Relaxed structures: InRhF6

In InRhF6, one Rh atom in 4 was replaced by Mn or Ni. All runs used one cell of 32 atoms, in which the atoms and the lattice relaxed.

InRhF6 (R-3), relaxed in BEEF-vdW (VASP):
{"group": "R-3", "cell": {"a": 5.205, "c": 14.361}, "sites": [["F", "18f", 0.011, 0.3209, 0.5816], ["In", "3a", 0, 0, 0], ["Rh", "3b", 0, 0, 0.5]]}

InRhF6 (R-3), relaxed in AM05 (SIESTA):
{"group": "R-3", "cell": {"a": 5.088, "c": 14.127}, "sites": [["F", "18f", 0.0013, 0.3171, 0.4187], ["In", "3a", 0, 0, 0], ["Rh", "3b", 0, 0, 0.5]]}

Mn substituting for Rh in InRhF6 (R-3), 1 in 4, spin-polarized, relaxed in r2SCAN (VASP):
{"group": "R-3", "cell": {"a": 10.104, "c": 14.183}, "sites": [["F", "18f", 0.0014, 0.3426, 0.4175], ["F", "18f", 0.007, 0.8315, 0.7514], ["F", "18f", 0.008, 0.1726, 0.9146], ["F", "18f", 0.0101, 0.8498, 0.4204], ["In", "3a", 0, 0, 0], ["In", "9e", 0, 0.5, 0], ["Mn", "3b", 0, 0, 0.5], ["Rh", "9d", 0, 0.5, 0.5]]}

Mn substituting for Rh in InRhF6 (R-3), 1 in 4, spin-polarized, relaxed in PBEsol (Quantum ESPRESSO):
{"group": "R-3", "cell": {"a": 10.229, "c": 14.036}, "sites": [["F", "18f", 0.0055, 0.3468, 0.4175], ["F", "18f", 0.0071, 0.8275, 0.7514], ["F", "18f", 0.0123, 0.1729, 0.9147], ["F", "18f", 0.0154, 0.855, 0.4204], ["In", "3a", 0, 0, 0], ["In", "9e", 0, 0.5, 0], ["Mn", "3b", 0, 0, 0.5], ["Rh", "9d", 0, 0.5, 0.5]]}

Mn substituting for Rh in InRhF6 (R-3), 1 in 4, spin-polarized, relaxed in BEEF-vdW (VASP):
{"group": "R-3", "cell": {"a": 10.44, "c": 14.333}, "sites": [["F", "18f", 0.0053, 0.3464, 0.4176], ["F", "18f", 0.0068, 0.8275, 0.7517], ["F", "18f", 0.0118, 0.1725, 0.9145], ["F", "18f", 0.0147, 0.8541, 0.4202], ["In", "3a", 0, 0, 0], ["In", "9e", 0, 0.5, 0], ["Mn", "3b", 0, 0, 0.5], ["Rh", "9d", 0, 0.5, 0.5]]}

Mn substituting for Rh in InRhF6 (R-3), 1 in 4, spin-polarized, relaxed in AM05 (SIESTA):
{"group": "R-3", "cell": {"a": 10.208, "c": 14.115}, "sites": [["F", "18f", 0.0006, 0.6577, 0.5815], ["F", "18f", 0.0084, 0.1752, 0.9143], ["F", "18f", 0.0088, 0.8503, 0.4207], ["F", "18f", 0.0097, 0.834, 0.7516], ["In", "3a", 0, 0, 0], ["In", "9e", 0, 0.5, 0], ["Mn", "3b", 0, 0, 0.5], ["Rh", "9d", 0, 0.5, 0.5]]}

Ni substituting for Rh in InRhF6 (R-3), 1 in 4, spin-polarized, relaxed in r2SCAN (VASP):
{"group": "R-3", "cell": {"a": 10.091, "c": 14.144}, "sites": [["F", "18f", 0.0016, 0.6561, 0.5829], ["F", "18f", 0.0079, 0.1728, 0.9143], ["F", "18f", 0.0081, 0.8332, 0.7532], ["F", "18f", 0.0121, 0.8485, 0.4192], ["In", "3a", 0, 0, 0], ["In", "9e", 0, 0.5, 0], ["Ni", "3b", 0, 0, 0.5], ["Rh", "9d", 0, 0.5, 0.5]]}

Ni substituting for Rh in InRhF6 (R-3), 1 in 4, spin-polarized, relaxed in PBEsol (Quantum ESPRESSO) (doubtful):
{"group": "R-3", "cell": {"a": 10.205, "c": 14.003}, "sites": [["F", "18f", 0.0025, 0.347, 0.4171], ["F", "18f", 0.008, 0.8294, 0.7528], ["F", "18f", 0.0119, 0.1732, 0.9144], ["F", "18f", 0.0163, 0.8532, 0.4193], ["In", "3a", 0, 0, 0], ["In", "9e", 0, 0.5, 0], ["Ni", "3b", 0, 0, 0.5], ["Rh", "9d", 0, 0.5, 0.5]]}

Ni substituting for Rh in InRhF6 (R-3), 1 in 4, spin-polarized, relaxed in AM05 (SIESTA):
{"group": "R-3", "cell": {"a": 10.183, "c": 14.083}, "sites": [["F", "18f", 0.0041, 0.6578, 0.5816], ["F", "18f", 0.008, 0.1755, 0.914], ["F", "18f", 0.0099, 0.8476, 0.4193], ["F", "18f", 0.0114, 0.8365, 0.7528], ["In", "3a", 0, 0, 0], ["In", "9e", 0, 0.5, 0], ["Ni", "3b", 0, 0, 0.5], ["Rh", "9d", 0, 0.5, 0.5]]}
